Relaxed structures from a DFT study of a free-standing (100) film of 6 cation layers cut from polar orthorhombic (Pca21) Hf0.5Zr0.5O2; polar axis c, Hf and Zr in alternate planes, 1×2 cell, bare, doped with 1 Ge for Hf per 51 Å² cell

They can include metastable forms, forms that only their symmetry keeps from distorting, and reference structures, such as a clean host or a free molecule. Many lattices were held, and may come from another functional. Learned potentials proposed many of the starting structures, and made any amorphous part.

A film (1 Ge, 11 Hf, 48 O and 12 Zr atoms), relaxed in r2SCAN+rVV10:
72
Lattice="5.0387 0 0 0 10.1229 0 0 0 29.3" pbc="T T F"
O 2.467 2.403 7.012
O 2.472 7.47 6.999
O 5.012 5.119 7.15
O 5.01 0.058 7.166
Zr 1.265 3.716 7.898
Zr 1.272 8.776 7.901
Hf 3.713 1.234 8.124
Hf 3.715 6.297 8.109
O 4.818 2.775 8.786
O 4.823 7.834 8.785
O 2.398 4.973 9.03
O 2.396 10.033 9.045
O 2.412 2.43 9.621
O 2.414 7.494 9.6
O 4.791 0.327 9.891
O 4.796 5.381 9.869
Zr 3.723 3.716 10.528
Zr 3.718 8.776 10.53
Hf 1.316 1.186 10.831
Hf 1.317 6.249 10.807
O 0.29 2.889 11.422
O 0.292 7.951 11.418
O 2.655 4.977 11.794
O 2.657 10.038 11.818
O 2.659 2.429 12.219
O 2.664 7.494 12.182
O 0.271 5.441 12.533
O 0.27 0.386 12.567
Zr 1.307 3.697 13.173
Zr 1.315 8.759 13.171
Hf 3.684 1.158 13.497
Hf 3.692 6.226 13.457
O 4.715 2.893 14.06
O 4.714 7.964 14.051
O 2.349 4.97 14.453
O 2.338 10.029 14.503
O 2.349 7.487 14.798
O 2.348 2.411 14.867
O 4.732 0.388 15.231
O 4.741 5.414 15.167
Zr 3.722 3.671 15.819
Zr 3.689 8.76 15.821
Hf 1.335 6.198 16.059
Hf 1.328 1.143 16.176
O 0.293 2.872 16.749
O 0.261 7.902 16.692
O 2.668 4.958 17.037
O 2.643 9.986 17.145
O 2.619 7.435 17.468
O 2.645 2.362 17.602
O 0.307 5.397 17.788
O 0.24 0.285 17.866
Zr 1.29 3.723 18.518
Zr 1.243 8.689 18.471
Hf 3.711 6.16 18.657
Hf 3.69 1.076 18.845
O 4.667 7.835 19.352
O 4.943 2.609 19.484
O 2.831 4.599 19.516
O 2.395 9.853 19.732
O 2.311 7.196 20.232
O 0.18 5.118 20.384
O 2.6 2.21 20.455
O 4.812 0.045 20.557
Zr 3.876 3.687 21.183
Zr 3.7 8.597 21.188
Ge 1.285 6.158 21.339
Hf 1.309 0.997 21.384
O 0.115 7.334 22.009
O 2.481 5.084 22.088
O 0.107 2.454 22.155
O 2.456 9.763 22.301

A film (1 Ge, 11 Hf, 48 O and 12 Zr atoms), relaxed in r2SCAN+rVV10:
72
Lattice="5.0387 0 0 0 10.1229 0 0 0 29.3" pbc="T T F"
O 2.514 2.416 7.019
O 2.509 7.467 7.021
O 0.011 0.055 7.148
O 0.01 5.113 7.164
Zr 1.308 3.72 7.915
Zr 1.305 8.783 7.905
Hf 3.76 1.234 8.116
Hf 3.757 6.296 8.126
O 4.875 2.759 8.805
O 4.871 7.825 8.796
O 2.444 10.036 9.031
O 2.442 4.974 9.051
O 2.464 2.433 9.627
O 2.464 7.492 9.632
O 4.85 0.3 9.858
O 4.848 5.366 9.88
Zr 3.767 3.715 10.546
Zr 3.774 8.775 10.541
Hf 1.353 1.18 10.812
Hf 1.362 6.238 10.827
O 0.321 7.917 11.439
O 0.312 2.857 11.451
O 2.7 4.974 11.819
O 2.693 10.038 11.79
O 2.689 2.433 12.223
O 2.698 7.487 12.233
O 0.293 0.335 12.51
O 0.304 5.408 12.546
Zr 1.343 3.688 13.198
Zr 1.344 8.747 13.189
Hf 3.729 1.141 13.454
Hf 3.731 6.205 13.49
O 4.801 2.82 14.111
O 4.792 7.894 14.096
O 2.411 10.006 14.45
O 2.413 4.934 14.497
O 2.424 2.391 14.875
O 2.429 7.445 14.89
O 4.818 0.281 15.101
O 4.823 5.337 15.162
Zr 3.789 3.66 15.881
Zr 3.809 8.737 15.866
Hf 1.336 1.104 16.062
Hf 1.385 6.129 16.106
O 0.296 7.73 16.747
O 0.28 2.693 16.789
O 2.574 9.951 17.045
O 2.65 4.892 17.137
O 0.035 0.009 17.638
O 2.692 2.374 17.557
O 2.744 7.438 17.56
O 0.163 5.105 17.751
Zr 1.317 8.702 18.442
Zr 1.325 3.597 18.554
Hf 3.683 1.01 18.708
Hf 3.772 6.117 18.736
O 0.227 7.33 19.412
O 2.059 0.133 19.508
O 0.03 2.302 19.454
O 2.319 5.07 19.701
O 2.648 7.672 20.329
O 2.439 2.513 20.357
O 4.581 9.985 20.4
O 4.802 5.079 20.49
Zr 1.051 1.159 21.146
Hf 1.133 6.43 21.156
Zr 3.518 3.864 21.408
Ge 3.596 8.824 21.373
O 4.889 2.483 22.112
O 4.835 7.737 22.058
O 2.381 9.898 22.104
O 2.27 5.178 22.281

A film (1 Ge, 11 Hf, 48 O and 12 Zr atoms), relaxed in r2SCAN+rVV10:
72
Lattice="5.0387 0 0 0 10.1229 0 0 0 29.5" pbc="T T F"
O 4.865 0.942 7.033
O 4.866 6.005 7.024
O 2.345 3.262 7.242
O 2.348 8.33 7.238
Zr 1.11 4.761 7.901
Zr 1.112 9.822 7.907
Hf 3.659 2.093 8.185
Hf 3.661 7.156 8.179
O 4.901 3.543 8.772
O 4.905 8.603 8.776
O 2.542 0.569 9.099
O 2.544 5.631 9.088
O 0.041 0.922 9.662
O 0.042 5.985 9.65
O 2.74 2.948 9.996
O 2.74 8.012 9.989
Zr 3.974 4.499 10.554
Zr 3.973 9.559 10.561
Hf 1.466 1.712 10.923
Hf 1.463 6.778 10.913
O 0.231 3.247 11.437
O 0.23 8.311 11.44
O 2.535 0.184 11.882
O 2.53 5.248 11.868
O 5.037 0.594 12.3
O 5.033 5.658 12.281
O 2.332 2.569 12.704
O 2.331 7.635 12.689
Zr 1.072 4.117 13.224
Zr 1.073 9.175 13.237
Hf 3.59 1.305 13.622
Hf 3.587 6.368 13.605
O 4.831 2.851 14.123
O 4.823 7.917 14.118
O 2.51 4.852 14.562
O 2.512 9.912 14.587
O 0.003 5.266 14.946
O 0.014 0.206 14.98
O 2.739 2.165 15.397
O 2.715 7.246 15.363
Zr 3.999 3.7 15.917
Zr 3.969 8.779 15.917
Hf 1.477 0.898 16.314
Hf 1.456 5.976 16.26
O 0.256 2.461 16.841
O 0.205 7.517 16.814
O 2.554 4.489 17.192
O 2.549 9.505 17.258
O 0.043 4.87 17.657
O 0.025 9.941 17.706
O 2.304 6.844 18.031
O 2.368 1.766 18.065
Zr 1.156 3.322 18.632
Zr 1.071 8.358 18.622
Hf 3.613 5.609 18.892
Hf 3.636 0.56 19.017
O 4.718 7.199 19.514
O 4.908 2.08 19.592
O 2.8 3.969 19.685
O 2.461 9.23 19.889
O 0.222 4.547 20.459
O 4.97 9.523 20.51
O 2.513 6.494 20.672
O 2.712 1.523 20.781
Zr 3.917 3.049 21.344
Zr 3.804 7.955 21.351
Hf 1.386 0.325 21.574
Ge 1.34 5.476 21.566
O 0.18 6.674 22.212
O 0.155 1.777 22.282
O 2.446 4.297 22.3
O 2.578 9.113 22.476

A film (1 Ge, 11 Hf, 48 O and 12 Zr atoms), relaxed in r2SCAN+rVV10:
72
Lattice="5.0387 0 0 0 10.1229 0 0 0 29.2" pbc="T T F"
O 2.458 2.42 7.01
O 2.45 7.466 7.009
O 4.992 0.057 7.136
O 4.989 5.114 7.15
Zr 1.249 3.724 7.904
Zr 1.245 8.783 7.893
Hf 3.703 1.236 8.105
Hf 3.698 6.297 8.113
O 4.821 2.759 8.801
O 4.811 7.826 8.789
O 2.387 4.974 9.035
O 2.392 10.033 9.01
O 2.409 2.429 9.622
O 2.4 7.494 9.621
O 4.796 0.299 9.849
O 4.793 5.365 9.865
Zr 3.71 3.719 10.536
Zr 3.705 8.783 10.529
Hf 1.284 1.192 10.808
Hf 1.297 6.246 10.816
O 0.244 7.914 11.441
O 0.254 2.866 11.452
O 2.636 4.984 11.797
O 2.621 10.046 11.768
O 2.64 2.447 12.223
O 2.631 7.497 12.221
O 0.219 0.333 12.51
O 0.238 5.414 12.538
Zr 1.305 3.712 13.194
Zr 1.273 8.747 13.18
Hf 3.669 1.152 13.451
Hf 3.675 6.228 13.479
O 4.793 2.801 14.124
O 4.714 7.917 14.119
O 2.314 10.047 14.403
O 2.367 4.962 14.475
O 2.402 2.417 14.879
O 2.325 7.475 14.874
O 4.698 0.302 15.155
O 4.768 5.367 15.155
Zr 3.775 3.674 15.856
Zr 3.68 8.739 15.874
Hf 1.263 1.133 16.03
Hf 1.313 6.172 16.142
O 0.315 2.783 16.805
O 0.117 7.743 16.877
O 2.295 9.815 16.95
O 2.594 4.839 17.081
O 2.708 2.233 17.592
O 2.555 7.409 17.551
O 4.974 0.185 17.731
O 0.185 5.176 17.731
Ge 3.788 1.196 18.591
Zr 1.287 3.649 18.595
Hf 3.773 6.219 18.623
Zr 1.277 8.833 18.58
O 4.821 2.366 19.447
O 2.737 0.085 19.504
O 0.026 7.468 19.52
O 2.515 5.024 19.606
O 2.52 7.593 20.238
O 2.282 2.612 20.34
O 0.044 4.875 20.326
O 0.297 9.852 20.36
Hf 1.316 6.208 21.156
Zr 3.893 8.733 21.221
Hf 1.337 1.134 21.269
Zr 3.753 3.684 21.25
O 4.988 2.33 22.126
O 0.042 7.417 22.15
O 2.557 5.023 22.191
O 2.664 10.055 22.163

A film (1 Ge, 11 Hf, 48 O and 12 Zr atoms), relaxed in r2SCAN+rVV10:
72
Lattice="5.0387 0 0 0 10.1229 0 0 0 29.1" pbc="T T F"
O 2.468 2.541 6.98
O 2.466 7.61 7.003
O 4.98 0.13 7.068
O 4.979 5.202 7.055
Zr 1.239 3.853 7.859
Zr 1.236 8.91 7.885
Hf 3.715 1.341 8.042
Hf 3.721 6.398 8.051
O 4.886 2.793 8.788
O 4.879 7.856 8.816
O 2.41 5.098 8.936
O 2.415 0.037 8.967
O 2.458 2.538 9.599
O 2.435 7.62 9.625
O 4.864 0.309 9.742
O 4.86 5.362 9.732
Zr 3.761 3.803 10.518
Zr 3.73 8.903 10.526
Hf 1.308 1.279 10.724
Hf 1.284 6.34 10.722
O 0.224 2.842 11.476
O 0.081 7.828 11.519
O 2.626 5.093 11.64
O 2.582 0.005 11.718
O 2.641 2.514 12.211
O 2.502 7.571 12.256
O 0.144 0.293 12.35
O 0.209 5.338 12.371
Zr 1.291 3.77 13.195
Zr 1.171 8.845 13.205
Hf 3.723 6.293 13.282
Hf 3.686 1.196 13.401
O 4.906 2.692 14.208
O 2.75 4.814 14.216
O 4.722 7.832 14.164
O 2.469 9.956 14.362
O 2.448 2.399 14.829
O 4.913 0.105 14.923
O 2.322 7.345 14.92
O 0.116 5.234 14.968
Zr 3.739 3.806 15.848
Hf 1.24 1.199 15.895
Ge 1.24 6.282 15.869
Zr 3.763 8.751 15.9
O 4.957 2.384 16.837
O 2.265 5.173 16.815
O 0.212 7.415 16.779
O 2.499 0.024 16.92
O 2.499 2.587 17.435
O 4.97 9.933 17.525
O 4.691 4.774 17.576
O 2.809 7.732 17.588
Hf 3.715 1.225 18.397
Zr 1.141 3.723 18.481
Zr 1.294 8.777 18.523
Hf 3.728 6.243 18.561
O 0.123 2.231 19.418
O 2.376 5.025 19.441
O 0.209 7.284 19.396
O 2.592 10.044 19.495
O 2.606 2.418 20.136
O 4.972 4.863 20.234
O 2.653 7.444 20.26
O 0.141 9.831 20.256
Hf 1.317 1.126 21.055
Hf 1.271 6.176 21.065
Zr 3.777 3.625 21.234
Zr 3.808 8.764 21.239
O 0.064 2.342 22.06
O 2.477 4.894 22.083
O 0.055 7.426 22.065
O 2.571 10.075 22.12

A film (1 Ge, 11 Hf, 48 O and 12 Zr atoms), relaxed in r2SCAN+rVV10:
72
Lattice="5.0387 0 0 0 10.1229 0 0 0 29.1" pbc="T T F"
O 4.975 0.209 7.03
O 2.473 2.662 7.007
O 4.946 5.277 7.015
O 2.466 7.733 7.044
Zr 1.201 3.983 7.865
Zr 1.206 9.04 7.917
Hf 3.719 1.444 8.018
Hf 3.71 6.493 8.044
O 4.972 2.789 8.825
O 2.416 5.19 8.916
O 4.955 7.849 8.862
O 2.485 0.109 8.955
O 2.546 2.58 9.636
O 4.988 0.256 9.658
O 4.919 5.326 9.657
O 2.502 7.672 9.679
Zr 3.846 3.845 10.568
Zr 3.815 8.967 10.551
Hf 1.363 1.304 10.68
Hf 1.3 6.371 10.676
O 0.195 2.728 11.526
O 2.582 5.084 11.606
O 5.02 7.699 11.574
O 2.551 10.117 11.696
O 2.634 2.502 12.225
O 0.062 0.157 12.252
O 0.121 5.201 12.266
O 2.416 7.526 12.288
Zr 1.306 3.774 13.194
Hf 3.744 6.301 13.215
Zr 1.157 8.836 13.228
Hf 3.72 1.192 13.362
O 4.968 2.633 14.214
O 2.806 4.808 14.174
O 4.73 7.783 14.18
O 2.506 9.953 14.324
O 2.5 2.393 14.824
O 4.971 0.057 14.869
O 0.195 5.185 14.909
O 2.318 7.36 14.926
Zr 3.772 3.798 15.823
Hf 1.26 1.199 15.855
Ge 1.258 6.265 15.852
Zr 3.771 8.735 15.886
O 4.978 2.361 16.822
O 2.309 5.166 16.781
O 0.192 7.355 16.776
O 2.513 0.021 16.889
O 2.525 2.583 17.415
O 4.731 4.759 17.543
O 4.981 9.91 17.494
O 2.814 7.73 17.572
Hf 3.744 1.223 18.367
Zr 1.178 3.718 18.467
Hf 3.774 6.247 18.518
Zr 1.318 8.784 18.511
O 0.128 2.243 19.408
O 2.405 5.042 19.399
O 0.223 7.301 19.39
O 2.609 10.057 19.469
O 2.617 2.43 20.111
O 5.008 4.865 20.202
O 2.678 7.452 20.236
O 0.164 9.84 20.232
Hf 1.354 1.12 21.037
Hf 1.311 6.17 21.038
Zr 3.825 3.611 21.2
Zr 3.852 8.747 21.219
O 0.098 2.334 22.046
O 2.521 4.886 22.043
O 0.094 7.418 22.05
O 2.607 10.064 22.093
